Relaxed structures from a DFT study of an O vacancy in a stack of amorphous Al2O3 between W(110) electrodes with 6.2 more O per nm²

They can include metastable forms and reference structures, such as a clean host or a free molecule. Learned potentials proposed many of the starting structures, and made any amorphous part.

A periodic cell (Al66O112W80), relaxed in r2SCAN:
258
Lattice="10.3903 0 0 -0.9665 10.9352 0 0.2203 -0.4904 27.9733" pbc="T T T"
W 0.564 2.865 0.043
W 5.232 6.962 0.038
W 5.059 9.614 0.008
W 3.178 2.236 0.124
W 5.683 4.172 0.086
W 2.676 7.645 0.064
W 6.574 7.995 2.14
W 8.986 10.069 2.124
W 6.307 10.724 2.147
W 4.638 0.486 2.193
W 1.992 1.177 2.22
W 9.683 1.886 2.182
W 7.068 2.529 2.214
W 4.377 3.234 2.237
W 1.713 3.935 2.185
W 9.45 4.609 2.165
W 6.807 5.258 2.193
W 4.138 5.951 2.248
W 1.479 6.656 2.187
W 9.238 7.336 2.161
W 3.903 8.69 2.243
W 1.246 9.389 2.16
W 0.762 0.147 4.408
W 8.507 0.83 4.427
W 0.523 2.886 4.45
W 0.278 5.606 4.431
W 8.021 6.282 4.415
W 5.366 6.967 4.449
W 2.69 7.669 4.439
W 0.037 8.354 4.406
W 7.775 9.039 4.38
W 5.121 9.718 4.414
W 2.452 10.409 4.448
W 5.835 1.522 4.46
W 3.178 2.199 4.46
W 8.247 3.572 4.459
W 5.609 4.243 4.482
W 2.949 4.93 4.465
W 9.258 7.307 6.605
W 6.587 7.995 6.6
W 8.994 10.077 6.634
W 6.341 10.771 6.632
W 4.647 0.507 6.72
W 1.977 1.162 6.715
W 9.676 1.856 6.672
W 7.058 2.554 6.729
W 4.381 3.257 6.742
W 1.706 3.913 6.719
W 9.466 4.585 6.735
W 4.164 5.938 6.723
W 1.518 6.607 6.658
W 3.891 8.707 6.663
W 1.272 9.396 6.657
W 6.836 5.253 6.757
W 0.081 8.254 8.702
W 7.861 9.011 8.698
W 3.14 2.197 8.814
W 5.42 7.139 8.787
W 2.753 7.716 8.808
W 5.297 9.729 8.756
W 0.751 0.193 8.92
W 5.722 1.587 8.912
W 0.476 2.811 8.889
W 0.29 5.756 8.928
W 8.025 6.369 8.861
W 8.447 0.864 9.02
W 2.939 4.946 9.048
W 2.444 10.341 9.038
W 8.234 3.43 9.095
W 5.611 4.193 9.125
O 9.425 9.364 10.07
O 6.701 0.398 10.211
O 1.998 3.241 10.22
O 9.89 4.094 10.255
O 6.64 6.334 10.348
O 4.149 1.154 10.393
O 1.631 5.628 10.54
O 4.255 4.661 10.6
O 0.996 10.727 10.554
O 7.108 3.616 10.828
O 2.858 8.839 10.802
Al 4.591 8.457 10.947
O 8.902 0.137 11.253
Al 0.803 4.259 11.5
Al 1.443 9.423 11.675
Al 8.845 9.618 11.714
Al 7.063 0.233 11.968
O 4.952 7.033 12.114
Al 6.852 6.957 12.101
O 8.264 8.044 12.063
Al 3.876 1.065 12.172
Al 4.275 5.372 12.166
O 5.558 9.4 12.192
O 0.483 2.634 12.417
O 0.678 8.024 12.439
Al 7.186 4.108 12.523
O 7.99 5.668 12.543
Al 9.752 1.172 12.608
O 0.337 5.549 12.723
Al 9.447 6.79 12.754
O 5.524 0.802 12.853
O 2.154 10.527 12.872
O 5.433 4.276 12.977
O 8.024 1.319 13.085
O 3.182 2.5 13.077
O -0.777 10.497 13.064
O 2.913 5.438 13.248
Al 1.733 6.754 13.197
Al 5.033 8.345 13.633
O 3.22 8.18 13.734
Al 1.451 2.451 13.936
O 6.439 7.292 14.017
Al 4.454 3.296 14.072
O 7.683 3.614 14.15
Al 2.363 9.576 14.383
O 10.081 1.472 14.482
O 9.254 7.395 14.464
Al 5.72 0.36 14.609
Al 8.371 2.018 14.745
O 5.406 9.619 14.827
Al 0.67 -0.085 14.923
O 2.034 1.11 14.975
O 1.463 6.675 15.028
O 4.82 1.927 15.127
O 1.254 3.81 15.068
O 0.764 9.333 15.068
Al 2.369 5.179 15.324
Al 7.678 7.349 15.261
O 3.951 4.369 15.367
O 3.271 10.577 15.484
O 7.072 1.099 15.569
Al 0.186 7.741 15.596
Al 7.697 4.336 15.803
Al 3.402 1.102 16.074
O 8.892 3.101 16.169
O 7.973 5.959 16.308
O 7.358 8.693 16.377
Al 0.153 3.54 16.495
O 6.21 3.792 16.491
Al 5.661 9.203 16.554
O 0.136 -0.286 16.671
Al 6.105 2.058 16.73
Al 4.573 4.276 17.053
O 4.503 8.041 17.142
O 2.744 5.36 17.184
O 9.75 7.821 17.172
O 0.117 5.121 17.259
O 4.372 2.333 17.448
O 0.957 2.429 17.475
Al 8.686 9.275 17.494
O 2.687 0.474 17.6
Al 0.93 0.774 17.91
Al 9.065 6.127 17.945
O 5.17 10.332 17.873
Al 3.716 6.742 18.033
O 5.149 5.585 18.129
O 7.015 1.773 18.173
O 2.376 8.283 18.357
O 8.12 4.57 18.627
Al 1.432 5.279 18.572
Al 3.817 9.357 18.6
O 7.841 10.181 18.641
Al 3.683 1.321 18.779
Al 7.465 0.234 18.973
O 7.79 6.944 19.074
Al 6.573 5.413 19.245
Al 7.673 2.996 19.305
O 0.181 6.446 19.286
Al 0.956 8.084 19.404
O 2.898 6.069 19.525
O -0.078 9.436 19.54
O 4.195 -0.11 19.691
O 0.964 1.091 19.711
O 6.036 3.642 19.769
O 0.889 4.117 19.819
O 3.332 2.588 19.925
O 4.528 8.312 19.919
O 8.479 1.648 20.068
Al 1.578 2.617 20.344
O 6.995 -0.299 20.685
Al 0.838 -0.317 20.811
Al -0.231 5.254 20.835
Al 3.32 7.235 20.773
Al 7.804 7.186 20.853
Al 4.797 3.211 20.983
O 6.416 6.037 20.971
O 1.733 7.998 21.052
O 8.911 4.133 21.334
Al 5.445 9.07 21.297
Al 3.983 0.078 21.484
Al 8.291 0.669 21.488
O 9.404 6.844 21.51
O 9.773 -0.28 21.847
O 3.882 4.563 21.785
O 7.117 8.512 21.85
O 2.217 0.178 21.913
O 4.785 1.634 21.899
O 1.073 5.57 22.039
O 1.631 2.765 22.123
O 4.327 7.162 22.242
O 3.943 9.654 22.17
O 6.126 3.78 22.346
Al 5.345 5.568 22.375
Al 0.676 7.333 22.366
Al 7.882 3.532 22.54
Al 2.267 4.393 22.499
O 7.578 1.758 22.678
Al 8.446 9.162 23.097
O -0.139 8.688 23.188
Al 5.868 2.048 23.29
Al 1.494 1.336 23.367
Al 3.59 8.421 23.51
O 2.124 7.255 23.715
O 5.877 5.866 24.059
O 7.553 10.44 24.144
O -0.012 2.164 24.181
O 2.521 4.531 24.239
O 5.684 0.511 24.253
O 3.053 1.645 24.261
O 8.014 3.843 24.294
O 8.109 7.801 24.333
O 0.918 -0.059 24.443
O 5.26 8.653 24.366
O 2.515 9.67 24.404
O 5.248 3.149 24.637
O -0.135 5.348 24.663
Al 0.759 9.267 24.743
Al 5.92 10.283 24.826
Al 4.043 0.315 24.907
Al 9.688 3.63 24.928
Al 1.551 6.034 24.917
Al 6.477 7.335 24.903
Al 3.501 3.24 24.977
Al 9.738 0.583 25.081
Al 6.467 4.498 25.197
Al 9.182 6.718 25.363
O 0.379 7.609 25.563
O 7.631 5.853 25.856
O 8.666 1.594 26.171
O 5.13 4.888 26.547
O 8.774 10.206 26.54
O 6.876 -0.34 26.599
O 4.261 0.508 26.647
O 2.75 3.016 26.555
O 2.171 5.753 26.588
O 6.33 7.937 26.631
O 1.034 9.69 26.623
O 10.201 3.605 26.664
W 0.236 7.862 27.738
W 8.371 2.949 27.839
W 8.642 0.37 27.865
W 3.222 4.478 27.931
W 8.214 5.774 27.892
W 8.106 8.432 27.917
W 2.652 9.769 27.95
W 0.878 -0.22 27.96
W 5.955 1.015 27.955
W 0.405 5.238 27.967

A periodic cell (Al66O112W80), relaxed in r2SCAN:
258
Lattice="10.3903 0 0 -0.9665 10.9352 0 0.2203 -0.4904 27.9733" pbc="T T T"
W 0.658 0.262 0
W 0.179 5.73 0.006
W 5.216 6.96 0.041
W 5.054 9.608 0.013
W 3.163 2.232 0.129
W 0.544 2.858 0.063
W 5.676 4.168 0.088
W 2.675 7.649 0.076
W 8.969 10.07 2.142
W 4.623 0.482 2.205
W 1.976 1.172 2.233
W 9.67 1.884 2.186
W 7.053 2.53 2.217
W 4.358 3.234 2.239
W 1.699 3.94 2.192
W 9.433 4.621 2.169
W 6.789 5.263 2.195
W 1.463 6.665 2.199
W 9.219 7.343 2.176
W 6.556 8.003 2.152
W 1.233 9.391 2.181
W 6.292 10.722 2.159
W 4.123 5.96 2.257
W 3.886 8.693 2.26
W 0.739 0.154 4.437
W 8.487 0.835 4.434
W 0.501 2.893 4.448
W 8.226 3.581 4.447
W 0.25 5.628 4.434
W 7.994 6.306 4.421
W 0.006 8.371 4.429
W 7.747 9.042 4.407
W 5.088 9.72 4.441
W 5.813 1.519 4.459
W 3.159 2.191 4.463
W 5.589 4.25 4.471
W 2.918 4.938 4.463
W 5.341 6.975 4.462
W 2.662 7.68 4.47
W 2.422 10.406 4.482
W 9.207 7.347 6.633
W 6.529 8.011 6.637
W 6.299 10.771 6.635
W 4.617 0.501 6.74
W 9.68 1.886 6.697
W 7.055 2.556 6.687
W 4.36 3.224 6.705
W 1.684 3.915 6.673
W 9.443 4.62 6.693
W 6.791 5.275 6.744
W 4.118 5.97 6.715
W 1.462 6.644 6.672
W 3.855 8.702 6.716
W 1.235 9.409 6.73
W 8.959 10.105 6.68
W 1.955 1.172 6.757
W -0.065 8.331 8.782
W 7.8 9.104 8.758
W 5.262 9.733 8.787
W 8.453 0.976 8.897
W 5.739 1.548 8.914
W 3.147 2.214 8.852
W 5.606 4.158 8.885
W 2.83 4.883 8.854
W 0.144 5.725 8.904
W 7.982 6.444 8.892
W 5.333 7.109 8.903
W 2.569 7.679 8.949
W 0.486 2.867 9.006
W 8.224 3.683 8.998
W 0.733 0.221 9.06
W 2.385 10.302 9.136
O 6.774 0.436 10.241
O 4.44 5.223 10.157
O 1.785 6.013 10.197
O 9.275 9.489 10.227
O 2.142 3.454 10.281
O 10.081 4.221 10.348
O 4.2 1.157 10.441
O 9.992 1.402 10.444
O 6.757 6.613 10.436
O 1.998 -0.167 10.609
O 7.067 3.81 10.588
O 2.681 8.888 10.856
Al 4.396 8.375 10.996
Al 1.107 4.394 11.617
Al 6.901 -0.022 11.916
Al 4.308 5.324 11.889
Al 1.228 9.575 11.941
Al 8.765 9.651 11.939
O 8.599 0.018 12.198
Al 4.048 1.073 12.231
Al 6.879 6.86 12.222
O 4.944 6.963 12.184
O 8.264 8.017 12.216
O 5.304 9.313 12.219
Al 9.651 1.694 12.308
Al 7.314 3.908 12.411
O 0.773 2.796 12.499
O 0.748 7.934 12.475
O 5.432 4.218 12.572
O 2.736 5.257 12.623
O 0.35 5.559 12.731
O 8.016 5.553 12.654
Al 9.492 6.778 12.787
O 5.736 0.87 12.927
O -0.286 10.261 12.894
O 2.415 10.504 12.957
O 3.491 2.516 13.137
Al 1.799 6.691 13.194
Al 5.011 8.223 13.662
O 3.236 8.023 13.826
Al 1.83 2.536 13.859
Al 4.932 3.369 14.08
O 6.455 7.25 14.087
O 9.84 1.204 14.164
O 6.866 3.538 14.271
Al 8.342 2.127 14.506
O 9.32 7.332 14.521
Al 2.495 9.502 14.464
Al 0.685 -0.12 14.697
Al 5.747 0.342 14.677
O 5.369 9.567 14.828
O 2.018 1.096 14.861
O 1.566 6.515 15.039
O 0.895 9.237 15.059
O 4.849 1.91 15.211
O 1.476 3.673 15.209
O 4.133 4.499 15.304
Al 7.737 7.331 15.286
O 7.163 1.128 15.466
Al 2.451 5.089 15.549
O 8.966 3.446 15.552
Al 0.299 7.672 15.591
O 3.296 10.57 15.62
Al 7.525 4.405 15.713
Al 3.326 1.1 16.06
Al 0.089 3.554 16.404
O 7.927 5.957 16.353
O 7.373 8.665 16.404
O -0.789 10.545 16.409
Al 5.679 9.136 16.538
Al 6.12 2.025 16.711
O 6.279 3.769 16.723
Al 4.625 4.266 17.121
O 4.497 8.015 17.131
O 0.207 5.113 17.236
O 9.801 7.782 17.155
O 2.856 5.218 17.299
Al 8.775 9.28 17.328
O 0.156 2.293 17.492
O 4.376 2.322 17.497
O 2.416 0.712 17.556
Al 0.515 0.693 17.926
O 5.376 10.218 17.925
Al 9.113 6.115 17.952
O 7.122 1.72 18.094
Al 3.789 6.74 18.122
O 5.205 5.606 18.187
O 2.426 8.264 18.384
O 8.265 10.533 18.448
Al 1.467 5.25 18.62
Al 3.892 9.343 18.6
O 8.213 4.565 18.666
Al 3.536 1.324 18.753
Al 7.655 0.236 18.925
O 7.842 6.944 19.099
Al 7.718 2.963 19.234
Al 6.643 5.393 19.264
O 0.224 6.422 19.296
Al 1.007 8.061 19.438
O 4.185 -0.116 19.602
O 2.919 6.053 19.567
O -0.043 9.379 19.628
O 0.973 1.08 19.744
O 6.094 3.611 19.748
O 0.921 4.077 19.829
O 4.571 8.259 19.908
O 3.326 2.575 19.954
O 8.486 1.64 20.077
Al 1.578 2.581 20.404
O 6.186 10.528 20.595
Al 0.889 -0.326 20.837
Al 3.356 7.212 20.809
Al -0.182 5.222 20.864
Al 7.869 7.15 20.883
Al 4.839 3.184 20.956
O 6.482 6.003 20.993
O 1.789 7.988 21.084
Al 5.512 9.02 21.282
Al 4.022 0.063 21.436
O 9.001 4.096 21.408
Al 8.332 0.647 21.491
O 9.463 6.808 21.535
O 3.936 4.541 21.786
O 9.814 -0.288 21.868
O 2.275 0.171 21.922
O 4.842 1.602 21.865
O 7.174 8.474 21.871
O 1.144 5.56 22.038
O 4.009 9.651 22.128
O 1.66 2.759 22.169
O 6.17 3.747 22.341
O 4.39 7.154 22.251
Al 5.399 5.536 22.385
Al 0.721 7.318 22.383
Al 2.326 4.381 22.515
Al 7.922 3.493 22.556
O 7.604 1.717 22.683
Al 8.486 9.152 23.117
O -0.103 8.674 23.199
Al 5.892 2.03 23.282
Al 1.526 1.33 23.396
Al 3.633 8.424 23.505
O 2.168 7.249 23.726
O 5.916 5.846 24.067
O 0.016 2.15 24.209
O 7.581 10.426 24.157
O 5.707 0.498 24.253
O 3.088 1.644 24.272
O 8.039 3.817 24.309
O 2.572 4.536 24.252
O 8.142 7.792 24.352
O 5.292 8.646 24.365
O 2.548 9.665 24.395
O 0.944 -0.072 24.455
O 5.282 3.135 24.634
O -0.102 5.339 24.668
Al 0.791 9.255 24.752
Al 5.946 10.277 24.832
Al 4.069 0.309 24.91
Al 9.715 3.624 24.936
Al 1.585 6.029 24.926
Al 6.505 7.321 24.911
Al 3.542 3.24 24.993
Al 9.76 0.574 25.099
Al 6.497 4.477 25.214
Al 9.213 6.706 25.376
O 0.409 7.598 25.57
O 7.657 5.841 25.866
O 8.667 1.578 26.179
O 5.132 4.884 26.544
O 6.872 -0.348 26.605
O 2.767 3.019 26.557
O 2.178 5.752 26.603
O 6.337 7.925 26.639
O 1.04 9.682 26.631
O 8.777 10.199 26.553
O 4.26 0.501 26.654
O 10.188 3.602 26.68
W 0.235 7.862 27.748
W 8.354 2.936 27.841
W 8.633 0.36 27.873
W 3.215 4.475 27.939
W 8.211 5.778 27.901
W 8.108 8.434 27.927
W 5.945 1.012 27.96
W 2.649 9.776 27.964

A periodic cell (Al66O112W80), relaxed in r2SCAN:
258
Lattice="10.3903 0 0 -0.9665 10.9352 0 0.2203 -0.4904 27.9733" pbc="T T T"
W 0.656 0.276 -0.001
W 0.183 5.738 0.009
W 5.218 6.973 0.043
W 5.057 9.624 0.017
W 3.164 2.243 0.133
W 0.542 2.868 0.076
W 5.677 4.185 0.089
W 2.676 7.656 0.078
W 6.56 8.008 2.148
W 8.972 10.08 2.142
W 4.624 0.495 2.209
W 1.979 1.185 2.239
W 9.669 1.894 2.191
W 7.053 2.543 2.222
W 4.362 3.246 2.249
W 1.701 3.945 2.203
W 9.434 4.625 2.182
W 6.791 5.272 2.202
W 1.464 6.666 2.204
W 9.224 7.35 2.176
W 1.234 9.4 2.176
W 6.293 10.733 2.158
W 4.123 5.962 2.263
W 3.886 8.701 2.256
W 0.736 0.159 4.426
W 8.48 0.844 4.439
W 0.256 5.621 4.448
W 7.996 6.3 4.427
W 0.014 8.364 4.425
W 7.752 9.046 4.397
W 5.098 9.725 4.428
W 5.809 1.534 4.47
W 3.155 2.21 4.478
W 0.502 2.897 4.468
W 8.226 3.586 4.462
W 5.586 4.255 4.491
W 2.924 4.94 4.489
W 5.34 6.979 4.46
W 2.666 7.68 4.462
W 2.426 10.417 4.47
W 9.225 7.327 6.629
W 6.55 8.012 6.623
W 6.29 10.768 6.638
W 4.616 0.509 6.733
W 1.949 1.17 6.746
W 9.654 1.868 6.674
W 7.02 2.574 6.718
W 1.685 3.926 6.749
W 9.448 4.604 6.736
W 6.803 5.277 6.748
W 4.136 5.945 6.74
W 1.478 6.621 6.685
W 3.861 8.706 6.683
W 1.233 9.412 6.684
W 8.957 10.089 6.652
W 4.355 3.259 6.763
W 0.008 8.282 8.733
W 7.818 9.059 8.741
W 3.118 2.197 8.833
W 5.371 7.137 8.815
W 2.691 7.694 8.822
W 5.247 9.733 8.802
W 8.426 0.918 8.906
W 5.728 1.584 8.908
W 0.405 2.805 8.924
W 7.984 6.372 8.866
W 0.697 0.177 8.995
W 8.183 3.557 9.023
W 0.227 5.759 8.963
W 5.574 4.224 9.121
W 2.904 4.957 9.072
W 2.409 10.327 9.065
O 6.748 0.446 10.239
O 1.952 3.224 10.241
O 9.358 9.409 10.191
O 9.845 4.042 10.302
O 4.204 1.207 10.441
O 6.586 6.259 10.364
O 2.011 -0.138 10.534
O 9.98 1.201 10.498
O 4.215 4.568 10.635
O 1.602 5.628 10.595
O 7.045 3.563 10.77
O 2.623 8.799 10.818
Al 4.334 8.288 10.937
Al 0.792 4.243 11.499
Al 1.166 9.504 11.754
Al 8.605 9.574 11.775
Al 6.797 -0.091 11.884
Al 6.767 6.835 12.103
O 8.15 7.959 12.087
Al 3.962 1.033 12.182
Al 4.224 5.216 12.221
O 4.876 6.877 12.155
O 5.211 9.246 12.201
O 8.493 -0.024 12.252
Al 10.073 1.101 12.304
Al 7.169 4.027 12.429
O 0.628 2.662 12.546
O 0.629 7.923 12.457
O 7.933 5.585 12.648
Al 9.42 6.766 12.727
O -0.429 10.378 12.7
O 0.259 5.468 12.754
O 5.648 0.816 12.935
O 2.268 10.474 12.859
O 3.383 2.475 13.148
O 5.478 4.23 13.058
Al 1.674 6.639 13.168
O 2.839 5.285 13.295
Al 4.939 8.182 13.649
O 3.162 7.986 13.763
Al 1.73 2.569 13.898
O 7.728 3.206 13.891
O 6.372 7.213 14.053
O 9.79 1.037 14.188
Al 4.633 3.226 14.233
Al 2.362 9.428 14.302
O 9.2 7.421 14.429
Al 5.671 0.244 14.666
Al 0.647 -0.194 14.757
O 1.916 1.079 14.843
O 5.362 9.521 14.815
Al 8.457 1.876 14.853
O 0.754 9.256 14.942
O 1.397 6.581 15.015
O 1.364 3.719 15.19
Al 7.649 7.298 15.242
O 4.74 1.766 15.282
O 3.982 4.334 15.425
Al 2.405 5.167 15.359
O 7.075 1.016 15.52
Al 7.733 4.288 15.504
Al 0.161 7.691 15.534
O 3.194 10.413 15.473
Al 3.234 0.883 15.979
O 8.969 3.147 15.962
O 6.259 3.703 16.208
O 7.991 5.857 16.184
O 7.357 8.64 16.396
Al 0.174 3.516 16.545
Al 5.681 9.167 16.538
O -0.759 10.526 16.491
Al 6.146 2.01 16.758
Al 4.712 4.229 17.062
O 9.748 7.768 17.122
O 2.753 5.428 17.189
O 4.539 8.046 17.164
O 0.155 5.092 17.285
Al 8.735 9.252 17.375
O 0.54 2.246 17.548
O 2.605 0.641 17.581
O 4.587 2.462 17.637
Al 9.111 6.106 17.934
O 5.344 10.324 17.877
Al 0.621 0.616 18.035
Al 3.769 6.734 18.033
O 7.236 1.831 18.088
O 5.24 5.577 18.08
O 2.447 8.326 18.387
O 8.229 10.522 18.465
O 8.172 4.604 18.61
Al 1.486 5.317 18.586
Al 3.912 9.38 18.624
Al 3.678 1.39 18.752
Al 7.664 0.307 18.946
O 7.842 6.98 19.06
Al 6.63 5.422 19.248
Al 7.781 3.035 19.33
O 0.246 6.481 19.275
Al 1.033 8.111 19.429
O 2.98 6.079 19.533
O 4.256 -0.062 19.635
O 0.008 9.473 19.551
O 0.995 1.089 19.794
O 6.124 3.649 19.768
O 0.944 4.128 19.809
O 4.609 8.321 19.919
O 3.349 2.61 19.955
O 8.529 1.65 20.091
Al 1.603 2.621 20.38
O 7.159 -0.36 20.603
Al -0.177 5.253 20.838
Al 3.39 7.252 20.777
Al 0.93 -0.319 20.876
Al 7.865 7.182 20.861
Al 4.854 3.228 20.974
O 6.467 6.048 20.961
O 1.799 8.002 21.069
O 8.934 4.121 21.276
Al 5.525 9.064 21.301
Al 4.053 0.104 21.458
Al 8.358 0.662 21.514
O 9.461 6.831 21.504
O 3.936 4.58 21.785
O 9.835 -0.288 21.865
O 2.309 0.182 21.943
O 4.862 1.647 21.877
O 7.188 8.503 21.861
O 1.122 5.566 22.039
O 4.026 9.685 22.145
O 1.667 2.782 22.152
O 4.399 7.189 22.239
O 6.178 3.796 22.337
Al 5.399 5.578 22.383
Al 0.741 7.331 22.386
Al 7.93 3.542 22.534
Al 2.327 4.405 22.519
O 7.622 1.764 22.67
Al 8.499 9.167 23.125
O -0.086 8.694 23.181
Al 5.914 2.062 23.294
Al 1.539 1.362 23.404
Al 3.644 8.445 23.509
O 2.182 7.259 23.709
O 5.925 5.878 24.059
O 7.585 10.457 24.138
O 0.026 2.177 24.201
O 5.721 0.525 24.252
O 3.103 1.672 24.271
O 8.06 3.861 24.281
O 2.58 4.557 24.251
O 0.949 -0.05 24.443
O 8.159 7.819 24.354
O 5.307 8.668 24.361
O 2.558 9.684 24.398
O 5.301 3.166 24.63
O -0.096 5.359 24.671
Al 0.801 9.28 24.758
Al 5.956 10.298 24.837
Al 4.081 0.331 24.913
Al 9.721 3.644 24.947
Al 1.587 6.055 24.934
Al 6.523 7.34 24.921
Al 3.56 3.27 24.999
Al 9.768 0.596 25.102
Al 6.51 4.509 25.215
Al 9.225 6.731 25.4
O 0.432 7.615 25.559
O 7.655 5.874 25.859
O 8.672 1.604 26.171
O 5.142 4.903 26.538
O 8.78 10.222 26.54
O 6.88 -0.328 26.607
O 2.791 3.038 26.557
O 2.177 5.76 26.605
O 6.338 7.947 26.641
O 1.042 9.708 26.626
O 4.266 0.52 26.654
O 10.208 3.612 26.683
W 8.358 2.959 27.848
W 0.241 7.875 27.76
W 8.637 0.38 27.87
W 3.212 4.484 27.949
W 8.213 5.79 27.91
W 8.113 8.45 27.923
W 5.946 1.029 27.966
W 2.651 9.785 27.961
